Relaxed point defects in HgZn2Se3 (Cc)

Each is one defect in a periodic cell, named by the atoms that it adds and removes. Nearby atoms may have rearranged, and its site needn't be the most stable one. Unless it was free, the lattice is the bulk crystal's, which may come from another functional.

As in place of one Se atom (AsHg8Se23Zn16, charge +1), relaxed in r2SCAN+rVV10:
48
Lattice="-5.8679 6.1672 6.6785 -5.8679 -6.1672 6.6785 8.3186 6.1672 6.6927" pbc="T T T"
Hg -0.98 -0.867 3.166
As 0.394 1.251 3.166
Zn -1.095 3.14 3.48
Se 1.766 1.046 5.371
Se -4.668 -2.951 5.89
Se -1.236 -1.228 5.884
Se -4.87 0.981 5.855
Se -1.207 3.28 5.904
Se -4.67 4.951 5.977
Se 2.392 4.977 5.993
Hg -2.317 1.01 6.684
Zn 1.089 3.046 6.667
Zn -2.38 5.191 6.747
Zn -5.884 3 6.773
Zn 4.665 5.147 6.8
Se -2.068 -3.121 9.144
Se 1.391 2.819 9.115
Se -6.003 -1.003 9.183
Se -5.799 2.919 9.21
Se -2.281 5.025 9.159
Se 4.722 5.134 9.226
Se 1.356 7.385 9.313
Se -2.253 1.173 9.35
Zn -3.08 7.165 9.707
Hg 0.297 5.07 9.852
Hg -3.492 -1.057 10.007
Zn -7.052 1.019 10.072
Zn 0.046 1.01 10.081
Zn -3.517 3.109 10.086
Zn 3.647 3.127 10.08
Zn 3.64 7.142 10.113
Se -7.177 1.003 12.509
Se -0.121 1.002 12.549
Se -3.43 3.297 12.532
Se 0.163 9.525 12.488
Se 0.099 4.911 12.575
Hg 2.432 1 13.113
Hg -4.641 1.09 13.311
Zn -4.832 5.16 13.295
Zn -8.217 3.007 13.394
Zn 2.381 5.131 13.44
Hg -0.622 7.242 13.35
Zn -1.174 3.032 13.459
Se -4.681 5.242 15.757
Se -0.914 2.842 15.895
Se -1.038 7.326 15.969
Hg -2.163 5.025 16.621
Zn -5.669 3.223 16.69

As in place of one Se atom (AsHg16Se47Zn32, charge -1), relaxed in r2SCAN+rVV10:
96
Lattice="4.6426 0 -13.3641 -14.1865 0 -0.0143 -7.0933 12.3345 -0.0071" pbc="T T T"
Hg -2.482 1.08 -13.367
Zn -6.015 3.045 -13.371
Zn -2.434 5.143 -13.356
Hg -13.101 7.235 -13.371
Hg -5.996 7.271 -13.36
Zn 1.122 2.994 -13.34
Zn -9.538 9.208 -13.336
Zn -2.426 9.212 -13.323
Zn -5.98 11.317 -13.339
Hg -9.623 1.112 -13.126
Se -5.847 2.929 -10.912
Se 1.201 2.933 -10.891
Se -9.682 5.199 -10.936
Se -2.558 5.169 -10.912
Se -9.424 9.108 -10.892
Se -2.379 9.107 -10.879
Se -13.188 11.315 -10.94
Se -6.083 11.309 -10.898
Se -2.365 1.176 -10.725
Se -5.941 7.315 -10.716
Se -13.017 7.352 -10.728
As -9.399 1.288 -10.64
Zn -7.125 1.02 -10.052
Hg -7.202 5.045 -10.053
Hg -3.487 11.471 -10.131
Zn -0.036 1.008 -10.035
Zn -10.696 3.16 -9.993
Zn -3.589 3.152 -9.994
Hg -0.064 5.094 -10.04
Zn -10.695 7.222 -10.017
Zn -3.615 7.194 -10.021
Zn -14.282 9.323 -10.031
Zn -7.14 9.313 -9.998
Hg -10.716 11.271 -10.039
Se -7.26 1.002 -7.574
Se -0.157 1.012 -7.58
Se -10.824 7.181 -7.572
Se -3.728 7.165 -7.571
Se -14.133 9.421 -7.571
Se -3.497 3.231 -7.544
Se -10.608 3.266 -7.524
Se -7.047 9.399 -7.547
Se -14.179 5.002 -7.402
Se -7.078 4.984 -7.397
Se -17.719 11.109 -7.435
Se -10.62 11.173 -7.393
Hg -11.822 1.018 -6.75
Hg -4.797 1.069 -6.664
Zn -8.313 3.016 -6.659
Zn -1.209 3.022 -6.658
Zn -4.757 5.134 -6.677
Zn -11.87 5.152 -6.66
Hg -8.329 7.223 -6.697
Hg -15.416 7.258 -6.717
Zn -11.853 9.208 -6.662
Zn -15.419 11.311 -6.69
Zn -8.293 11.318 -6.699
Zn -4.764 9.187 -6.641
Se -8.424 11.327 -4.253
Se -8.204 2.923 -4.207
Se -1.11 2.928 -4.212
Se -11.984 5.181 -4.225
Se -4.888 5.159 -4.229
Se -11.752 9.106 -4.215
Se -4.666 9.094 -4.194
Se -15.527 11.321 -4.242
Se -11.791 1.174 -4.086
Se -15.333 7.334 -4.063
Se -4.683 1.172 -4.027
Se -8.243 7.341 -4.05
Zn -9.483 1.021 -3.346
Zn -2.357 1.02 -3.328
Zn -13.012 3.141 -3.326
Zn -5.923 3.138 -3.306
Hg -9.491 5.092 -3.347
Hg -2.399 5.089 -3.328
Zn -13.015 7.212 -3.33
Zn -5.924 7.194 -3.327
Zn -16.564 9.298 -3.321
Zn -9.467 9.32 -3.319
Hg -13.04 11.269 -3.342
Hg -5.942 11.28 -3.32
Se -9.606 1.01 -0.904
Se -2.484 0.993 -0.902
Se -12.928 3.23 -0.9
Se -5.815 3.241 -0.86
Se -13.133 7.194 -0.891
Se -6.046 7.179 -0.885
Se -16.465 9.409 -0.875
Se -9.358 9.421 -0.874
Se -16.491 4.992 -0.706
Se -9.399 5.012 -0.705
Se -20.08 11.201 -0.713
Se -12.945 11.173 -0.699
Zn -14.151 5.137 -0.026
Zn -17.762 11.308 -0.032

As in place of one Se atom (AsHg16Se47Zn32, atomic moments summing to 0.7 μB), relaxed in r2SCAN+rVV10:
96
Lattice="4.6426 0 -13.3641 -14.1865 0 -0.0143 -7.0933 12.3345 -0.0071" pbc="T T T"
Zn -9.531 5.121 -13.356
Hg -13.108 7.241 -13.374
Hg -5.999 7.262 -13.371
Zn -2.434 9.174 -13.352
Zn -13.08 11.311 -13.38
Zn -6.014 11.315 -13.357
Zn -6 3.035 -13.341
Zn 1.103 3.022 -13.332
Zn -9.544 9.184 -13.342
Hg -9.618 0.97 -13.216
Se -5.837 2.941 -10.895
Se 1.192 2.939 -10.883
Se -9.674 5.194 -10.907
Se -2.549 5.188 -10.925
Se -9.427 9.102 -10.89
Se -2.357 9.109 -10.902
Se -13.172 11.317 -10.933
Se -6.102 11.314 -10.912
Se -2.365 1.182 -10.729
As -9.382 1.301 -10.676
Se -5.931 7.323 -10.726
Se -13.017 7.354 -10.733
Hg -3.513 11.442 -10.23
Zn -7.103 1.02 -10.053
Zn -0.044 1.016 -10.028
Zn -10.709 3.161 -9.997
Zn -3.566 3.173 -9.996
Hg -7.183 5.064 -10.044
Hg -0.063 5.107 -10.026
Zn -10.701 7.223 -10.002
Zn -3.61 7.201 -10.024
Zn -14.26 9.326 -10.022
Zn -7.145 9.3 -10
Hg -10.693 11.276 -10.028
Se -7.263 1.013 -7.586
Se -0.173 1.012 -7.572
Se -10.831 7.18 -7.557
Se -3.721 7.179 -7.581
Se -14.14 9.424 -7.567
Se -7.049 9.409 -7.554
Se -3.491 3.248 -7.547
Se -10.612 3.258 -7.529
Se -17.712 11.174 -7.513
Se -14.178 5.004 -7.389
Se -7.083 4.994 -7.394
Se -10.63 11.174 -7.384
Hg -11.852 1.043 -6.712
Hg -4.784 1.089 -6.678
Zn -8.321 3.021 -6.669
Zn -4.761 5.148 -6.689
Hg -8.328 7.235 -6.704
Hg -15.413 7.257 -6.706
Zn -11.861 9.207 -6.654
Zn -4.751 9.216 -6.706
Zn -15.422 11.323 -6.717
Zn -8.305 11.317 -6.692
Zn -1.212 3.028 -6.648
Zn -11.871 5.148 -6.646
Se -15.542 11.327 -4.266
Se -8.205 2.921 -4.217
Se -1.115 2.923 -4.197
Se -11.992 5.15 -4.199
Se -4.88 5.155 -4.243
Se -11.759 9.088 -4.205
Se -4.656 9.104 -4.248
Se -8.438 11.32 -4.242
Se -11.79 1.169 -4.061
Se -15.336 7.338 -4.056
Se -8.242 7.337 -4.055
Se -4.7 1.167 -4.035
Hg -9.481 5.089 -3.36
Zn -5.913 7.191 -3.371
Hg -13.056 11.255 -3.368
Hg -5.946 11.26 -3.363
Zn -9.47 1.021 -3.344
Zn -2.374 1.017 -3.34
Zn -13.029 3.119 -3.293
Zn -5.925 3.142 -3.312
Hg -2.394 5.096 -3.334
Zn -13.022 7.192 -3.322
Zn -16.57 9.306 -3.333
Zn -9.474 9.301 -3.313
Se -9.599 1.013 -0.901
Se -2.512 1.001 -0.895
Se -5.826 3.24 -0.866
Se -13.141 7.16 -0.88
Se -6.042 7.167 -0.922
Se -16.466 9.405 -0.886
Se -9.369 9.42 -0.868
Se -12.949 3.182 -0.828
Se -16.497 4.996 -0.707
Se -9.415 5.004 -0.713
Se -20.041 11.149 -0.738
Se -12.97 11.156 -0.72
Hg -7.113 1.074 -0.01
Zn -7.089 5.146 -0.011
